Relaxed structures from a DFT study of these cases:
- H2 adsorbed on a full inhibitor layer of chlorotrimethylsilane (bound by SiMe3Cl → SiC3H9* + Cl*; 2.0 per nm²) on bare Mo(110)
- the reaction C3H9Si* + H2 → C3H10Si + H* at a full inhibitor layer of chlorotrimethylsilane (bound by SiMe3Cl → SiC3H9* + Cl*; 2.0 per nm²) on bare Mo(110)

They can include metastable forms and reference structures, such as a clean host or a free molecule. Learned potentials proposed many of the starting structures, and made any amorphous part.

A slab (C9Cl3H29Mo88Si3), relaxed in r2SCAN+rVV10 with the first 44 atoms held:
132
Lattice="12.9631 0 0 -6.1003 11.8623 0 0 0 27.5" pbc="T T F"
Mo 6.482 0 6
Mo 9.15 0.539 6
Mo 11.819 1.078 6
Mo 1.525 1.618 6
Mo 4.194 2.157 6
Mo 6.863 2.696 6
Mo 9.532 3.235 6
Mo -0.762 3.774 6
Mo 1.906 4.314 6
Mo 4.575 4.853 6
Mo 7.244 5.392 6
Mo -3.05 5.931 6
Mo -0.381 6.47 6
Mo 2.288 7.01 6
Mo 4.957 7.549 6
Mo 7.625 8.088 6
Mo -2.669 8.627 6
Mo 0 9.166 6
Mo 2.669 9.706 6
Mo 5.338 10.245 6
Mo -4.957 10.784 6
Mo -2.288 11.323 6
Mo 0 0 8.223
Mo 2.669 0.539 8.223
Mo 5.338 1.078 8.223
Mo 8.007 1.618 8.223
Mo 10.676 2.157 8.223
Mo 0.381 2.696 8.223
Mo 3.05 3.235 8.223
Mo 5.719 3.774 8.223
Mo 8.388 4.314 8.223
Mo -1.906 4.853 8.223
Mo 0.763 5.392 8.223
Mo 3.431 5.931 8.223
Mo 6.1 6.47 8.223
Mo 8.769 7.01 8.223
Mo -1.525 7.549 8.223
Mo 1.144 8.088 8.223
Mo 3.813 8.627 8.223
Mo 6.482 9.166 8.223
Mo -3.813 9.706 8.223
Mo -1.144 10.245 8.223
Mo 1.525 10.784 8.223
Mo 4.194 11.323 8.223
Mo 9.151 0.554 10.448
Mo 4.185 2.138 10.447
Mo 6.855 2.717 10.433
Mo 9.517 3.246 10.446
Mo 1.901 4.303 10.449
Mo -0.406 6.461 10.448
Mo 5.347 10.234 10.441
Mo 11.82 1.063 10.455
Mo 1.526 1.609 10.469
Mo -0.76 3.763 10.464
Mo 4.577 4.859 10.467
Mo 7.244 5.412 10.474
Mo 9.908 5.924 10.463
Mo 2.286 7.011 10.463
Mo 4.959 7.551 10.461
Mo 7.619 8.065 10.463
Mo -2.677 8.623 10.469
Mo 0.006 9.175 10.457
Mo 2.678 9.718 10.454
Mo -4.941 10.772 10.453
Mo -2.28 11.326 10.472
Mo 0.393 11.861 10.473
Mo 5.738 3.753 12.546
Mo -3.835 9.686 12.534
Mo 5.343 1.102 12.594
Mo 8.05 1.624 12.625
Mo 10.696 2.165 12.602
Mo 0.391 2.69 12.594
Mo 3.004 3.249 12.602
Mo 8.383 4.288 12.611
Mo 0.768 5.372 12.629
Mo 3.452 5.953 12.574
Mo -1.544 7.531 12.554
Mo 1.117 8.097 12.578
Mo 6.471 9.177 12.609
Mo 1.508 10.773 12.612
Mo 4.154 11.308 12.592
Mo 6.796 11.835 12.604
Mo 2.678 0.551 12.685
Mo -1.912 4.806 12.689
Mo 6.097 6.463 12.71
Mo 8.778 6.995 12.716
Mo 3.805 8.629 12.682
Mo -1.148 10.263 12.733
H 0.06 6.946 13.683
H 0.558 9.599 13.723
H -0.874 4.694 14.536
H 2.763 8.636 14.54
Cl 8.718 0.081 14.584
H 1.696 0.424 14.592
Cl -0.718 1.576 14.576
Cl 2.452 4.816 14.595
H 6.055 5.542 14.641
H 8.793 7.889 14.69
H -1.461 9.317 14.721
Si 4.348 0.109 14.821
Si 9.454 5.291 14.81
Si 5.426 8.155 14.802
C 2.542 0.502 15.319
C -1.685 4.925 15.285
C 3.598 8.498 15.281
C 5.748 6.35 15.36
C 9.193 7.102 15.383
C -1.446 10.178 15.433
H 2.475 1.505 15.743
H -2.823 7.503 15.746
H -1.279 5.773 15.839
H 4.843 5.955 15.824
H 6.417 1.027 15.93
H 5.124 2.235 15.885
H 8.889 3.159 15.948
H -1.684 4.032 15.913
H 7.44 4.156 15.887
H 3.246 7.659 15.886
H 7.425 9.247 15.926
H 3.573 9.42 15.865
C 5.342 1.175 16.034
C 8.518 4.182 16.04
H -0.487 10.124 15.951
H 6.001 10.286 15.95
H 6.558 6.348 16.09
C 6.343 9.254 16.055
H -2.257 9.935 16.127
H -3.851 11.627 16.073
H 8.471 7.109 16.204
H 5.05 0.902 17.055
H 8.716 4.531 17.06
H 6.113 8.914 17.072

A slab (C9Cl3H29Mo88Si3), relaxed in r2SCAN+rVV10 with the first 44 atoms held:
132
Lattice="12.9631 0 0 -6.1003 11.8623 0 0 0 27.5" pbc="T T F"
Mo 6.482 0 6
Mo 9.15 0.539 6
Mo 11.819 1.078 6
Mo 1.525 1.618 6
Mo 4.194 2.157 6
Mo 6.863 2.696 6
Mo 9.532 3.235 6
Mo -0.762 3.774 6
Mo 1.906 4.314 6
Mo 4.575 4.853 6
Mo 7.244 5.392 6
Mo -3.05 5.931 6
Mo -0.381 6.47 6
Mo 2.288 7.01 6
Mo 4.957 7.549 6
Mo 7.625 8.088 6
Mo -2.669 8.627 6
Mo 0 9.166 6
Mo 2.669 9.706 6
Mo 5.338 10.245 6
Mo -4.957 10.784 6
Mo -2.288 11.323 6
Mo 0 0 8.223
Mo 2.669 0.539 8.223
Mo 5.338 1.078 8.223
Mo 8.007 1.618 8.223
Mo 10.676 2.157 8.223
Mo 0.381 2.696 8.223
Mo 3.05 3.235 8.223
Mo 5.719 3.774 8.223
Mo 8.388 4.314 8.223
Mo -1.906 4.853 8.223
Mo 0.763 5.392 8.223
Mo 3.431 5.931 8.223
Mo 6.1 6.47 8.223
Mo 8.769 7.01 8.223
Mo -1.525 7.549 8.223
Mo 1.144 8.088 8.223
Mo 3.813 8.627 8.223
Mo 6.482 9.166 8.223
Mo -3.813 9.706 8.223
Mo -1.144 10.245 8.223
Mo 1.525 10.784 8.223
Mo 4.194 11.323 8.223
Mo 11.814 1.078 10.447
Mo 4.188 2.141 10.435
Mo 6.864 2.721 10.443
Mo -0.398 6.465 10.442
Mo 0.006 9.172 10.45
Mo 5.344 10.235 10.447
Mo -4.947 10.788 10.446
Mo 9.152 0.555 10.453
Mo 1.529 1.612 10.473
Mo 9.517 3.257 10.457
Mo -0.755 3.768 10.46
Mo 1.903 4.309 10.456
Mo 4.578 4.858 10.47
Mo 7.243 5.401 10.47
Mo 9.899 5.926 10.477
Mo 2.283 7.017 10.461
Mo 4.963 7.543 10.455
Mo 7.622 8.077 10.464
Mo -2.661 8.634 10.457
Mo 2.682 9.712 10.452
Mo -2.281 11.328 10.474
Mo 0.391 11.855 10.464
Mo 5.71 3.748 12.539
Mo 5.345 1.111 12.588
Mo 8.062 1.597 12.595
Mo 10.723 2.149 12.585
Mo 0.401 2.684 12.597
Mo 3.018 3.247 12.625
Mo 0.775 5.389 12.594
Mo 3.449 5.956 12.574
Mo -1.508 7.584 12.563
Mo 1.114 8.102 12.557
Mo 6.465 9.137 12.622
Mo -3.81 9.704 12.596
Mo 1.49 10.755 12.603
Mo 4.155 11.31 12.591
Mo 6.815 11.844 12.608
Mo 2.714 0.584 12.697
Mo 8.388 4.296 12.698
Mo -1.878 4.836 12.666
Mo 6.108 6.476 12.723
Mo 8.783 6.998 12.652
Mo 3.799 8.631 12.679
Mo -1.098 10.288 12.721
H -3.122 8.21 13.677
H 7.57 10.319 13.672
H -0.892 4.55 14.547
H 2.729 8.655 14.503
Cl 8.669 0.017 14.585
H 1.745 0.467 14.604
Cl -0.708 1.593 14.593
H 7.74 3.433 14.603
Cl 2.406 4.829 14.586
H 6.042 5.527 14.638
H -1.073 9.343 14.649
Si 4.403 0.112 14.815
Si 9.515 5.416 14.807
Si 5.399 8.146 14.821
C 2.584 0.404 15.337
C -1.664 4.897 15.285
C 3.549 8.46 15.256
C 8.379 3.972 15.358
C 5.715 6.329 15.356
C -1.26 10.187 15.366
H 8.979 3.178 15.808
H -1.186 5.737 15.79
H 4.804 5.925 15.8
H 3.179 7.596 15.812
H 6.438 1.102 15.926
H 2.525 1.341 15.894
H 5.089 2.251 15.907
H 8.325 7.384 15.879
H 3.508 9.355 15.881
C 5.358 1.201 16.042
H -1.745 4.046 15.968
H -2.078 9.815 15.989
H -0.338 10.232 15.951
H 5.918 10.247 16.026
H -3.827 11.435 15.977
H 7.647 4.341 16.08
H 6.512 6.335 16.101
C 9.223 6.802 16.067
H -2.891 7.487 16.05
C 6.25 9.212 16.141
H 7.336 9.203 16.054
H 5.09 0.903 17.062
H 9.154 6.358 17.067
H 5.972 8.864 17.141

A slab (C9Cl3H27Mo88Si3), relaxed in r2SCAN+rVV10 with the first 44 atoms held:
130
Lattice="12.9631 0 0 -6.1003 11.8623 0 0 0 27.5" pbc="T T F"
Mo 6.482 0 6
Mo 9.15 0.539 6
Mo 11.819 1.078 6
Mo 1.525 1.618 6
Mo 4.194 2.157 6
Mo 6.863 2.696 6
Mo 9.532 3.235 6
Mo -0.762 3.774 6
Mo 1.906 4.314 6
Mo 4.575 4.853 6
Mo 7.244 5.392 6
Mo -3.05 5.931 6
Mo -0.381 6.47 6
Mo 2.288 7.01 6
Mo 4.957 7.549 6
Mo 7.625 8.088 6
Mo -2.669 8.627 6
Mo 0 9.166 6
Mo 2.669 9.706 6
Mo 5.338 10.245 6
Mo -4.957 10.784 6
Mo -2.288 11.323 6
Mo 0 0 8.223
Mo 2.669 0.539 8.223
Mo 5.338 1.078 8.223
Mo 8.007 1.618 8.223
Mo 10.676 2.157 8.223
Mo 0.381 2.696 8.223
Mo 3.05 3.235 8.223
Mo 5.719 3.774 8.223
Mo 8.388 4.314 8.223
Mo -1.906 4.853 8.223
Mo 0.763 5.392 8.223
Mo 3.431 5.931 8.223
Mo 6.1 6.47 8.223
Mo 8.769 7.01 8.223
Mo -1.525 7.549 8.223
Mo 1.144 8.088 8.223
Mo 3.813 8.627 8.223
Mo 6.482 9.166 8.223
Mo -3.813 9.706 8.223
Mo -1.144 10.245 8.223
Mo 1.525 10.784 8.223
Mo 4.194 11.323 8.223
Mo 4.184 2.141 10.446
Mo 6.858 2.717 10.438
Mo 9.519 3.249 10.449
Mo -0.403 6.464 10.447
Mo 0.008 9.172 10.446
Mo 5.346 10.233 10.444
Mo 9.149 0.552 10.458
Mo 11.819 1.065 10.457
Mo 1.525 1.61 10.472
Mo -0.758 3.767 10.461
Mo 1.902 4.309 10.454
Mo 4.579 4.858 10.469
Mo 7.246 5.412 10.472
Mo 9.908 5.927 10.463
Mo 2.286 7.016 10.464
Mo 4.96 7.548 10.463
Mo 7.621 8.068 10.462
Mo -2.673 8.627 10.473
Mo 2.679 9.715 10.455
Mo -4.946 10.774 10.454
Mo -2.277 11.33 10.464
Mo 0.391 11.856 10.472
Mo -1.499 7.565 12.534
Mo -3.841 9.698 12.531
Mo 5.332 1.1 12.584
Mo 8.058 1.629 12.625
Mo 10.701 2.177 12.595
Mo 0.401 2.689 12.597
Mo 3.014 3.237 12.61
Mo 5.74 3.75 12.551
Mo 8.394 4.297 12.607
Mo 0.775 5.376 12.599
Mo 3.451 5.944 12.581
Mo 1.129 8.095 12.553
Mo 6.465 9.175 12.615
Mo 1.481 10.753 12.602
Mo 4.152 11.312 12.601
Mo 6.785 11.838 12.601
Mo 2.684 0.541 12.698
Mo -1.883 4.843 12.687
Mo 6.095 6.467 12.709
Mo 8.78 7.006 12.708
Mo 3.799 8.632 12.684
Mo -1.117 10.251 12.716
H -0.852 4.774 14.539
H 2.747 8.684 14.525
Cl 8.668 0.027 14.575
H 1.721 0.306 14.598
Cl -0.707 1.579 14.579
Cl 2.403 4.834 14.593
H -1.157 9.309 14.642
H 6.073 5.551 14.65
H 8.808 7.919 14.659
Si 4.395 0.096 14.806
Si 9.463 5.312 14.803
Si 5.402 8.148 14.806
C 2.571 0.378 15.323
C -1.676 4.955 15.287
C 3.565 8.475 15.275
C 5.736 6.349 15.367
C 9.191 7.129 15.36
C -1.268 10.169 15.358
H -2.829 7.528 15.738
H 2.464 1.353 15.802
H 4.83 5.935 15.813
H 3.188 7.611 15.827
H 6.41 1.104 15.937
H 5.042 2.226 15.933
H -1.663 4.047 15.892
H 7.455 4.194 15.909
H -1.295 5.798 15.868
H 7.393 9.257 15.921
H 3.542 9.366 15.905
H -0.318 10.195 15.897
H 5.962 10.286 15.95
H 8.901 3.191 15.956
C 8.535 4.216 16.049
H -2.062 9.832 16.03
H -3.788 11.452 16.038
C 5.329 1.179 16.053
H 6.531 6.36 16.113
C 6.311 9.257 16.056
H 8.455 7.141 16.166
H 5.064 0.86 17.067
H 8.746 4.566 17.067
H 6.088 8.917 17.073

A slab (C6Cl3H19Mo88Si2), relaxed in r2SCAN+rVV10 with the first 44 atoms held:
118
Lattice="12.9631 0 0 -6.1003 11.8623 0 0 0 27.5" pbc="T T F"
Mo 6.482 0 6
Mo 9.15 0.539 6
Mo 11.819 1.078 6
Mo 1.525 1.618 6
Mo 4.194 2.157 6
Mo 6.863 2.696 6
Mo 9.532 3.235 6
Mo -0.762 3.774 6
Mo 1.906 4.314 6
Mo 4.575 4.853 6
Mo 7.244 5.392 6
Mo -3.05 5.931 6
Mo -0.381 6.47 6
Mo 2.288 7.01 6
Mo 4.957 7.549 6
Mo 7.625 8.088 6
Mo -2.669 8.627 6
Mo 0 9.166 6
Mo 2.669 9.706 6
Mo 5.338 10.245 6
Mo -4.957 10.784 6
Mo -2.288 11.323 6
Mo 0 0 8.223
Mo 2.669 0.539 8.223
Mo 5.338 1.078 8.223
Mo 8.007 1.618 8.223
Mo 10.676 2.157 8.223
Mo 0.381 2.696 8.223
Mo 3.05 3.235 8.223
Mo 5.719 3.774 8.223
Mo 8.388 4.314 8.223
Mo -1.906 4.853 8.223
Mo 0.763 5.392 8.223
Mo 3.431 5.931 8.223
Mo 6.1 6.47 8.223
Mo 8.769 7.01 8.223
Mo -1.525 7.549 8.223
Mo 1.144 8.088 8.223
Mo 3.813 8.627 8.223
Mo 6.482 9.166 8.223
Mo -3.813 9.706 8.223
Mo -1.144 10.245 8.223
Mo 1.525 10.784 8.223
Mo 4.194 11.323 8.223
Mo 4.182 2.141 10.446
Mo 6.852 2.715 10.442
Mo 9.504 3.248 10.442
Mo -0.397 6.464 10.448
Mo 5.345 10.24 10.44
Mo -4.944 10.78 10.449
Mo 9.149 0.553 10.465
Mo 11.818 1.071 10.462
Mo 1.527 1.608 10.471
Mo -0.761 3.766 10.47
Mo 1.903 4.301 10.46
Mo 4.575 4.86 10.472
Mo 7.241 5.403 10.457
Mo -3.049 5.93 10.457
Mo 2.282 7.012 10.48
Mo 4.962 7.552 10.459
Mo 7.624 8.072 10.452
Mo -2.67 8.634 10.465
Mo 0.007 9.168 10.46
Mo 2.684 9.711 10.454
Mo -2.279 11.325 10.468
Mo 0.393 11.855 10.471
Mo 5.744 3.741 12.543
Mo 5.328 1.095 12.592
Mo 8.054 1.629 12.625
Mo 10.699 2.202 12.629
Mo 0.387 2.703 12.621
Mo 3.005 3.241 12.61
Mo 8.398 4.301 12.585
Mo -1.927 4.83 12.595
Mo 3.467 5.951 12.577
Mo 8.794 7.001 12.592
Mo -1.539 7.518 12.591
Mo 1.143 8.114 12.565
Mo 6.48 9.17 12.602
Mo -3.832 9.661 12.552
Mo 1.483 10.749 12.615
Mo 4.153 11.307 12.591
Mo 6.791 11.842 12.6
Mo 2.68 0.538 12.689
Mo 0.721 5.354 12.668
Mo 6.13 6.47 12.71
Mo 3.814 8.625 12.698
Mo -1.12 10.254 12.706
H 0.067 6.96 13.698
Cl 8.671 0.028 14.567
H 1.711 0.271 14.584
Cl -0.715 1.571 14.58
Cl 2.467 4.835 14.585
H 6.104 5.487 14.598
H 2.845 8.612 14.586
H -1.154 9.294 14.62
Si 4.383 0.073 14.806
Si 5.512 8.122 14.808
C 2.557 0.352 15.313
C 5.908 6.32 15.331
C 3.691 8.455 15.316
C -1.277 10.145 15.342
H 2.444 1.327 15.79
H 6.397 1.064 15.948
H 5.044 2.204 15.929
H 5.066 5.939 15.914
H 6.812 6.329 15.943
H 3.339 7.608 15.911
H 7.572 8.991 15.926
H 3.675 9.367 15.917
H -0.333 10.171 15.889
H 6.309 10.233 15.911
C 6.501 9.167 16.046
H -2.074 9.783 15.998
H -3.801 11.426 16.027
C 5.316 1.154 16.053
H 5.037 0.841 17.066
H 6.213 8.887 17.066
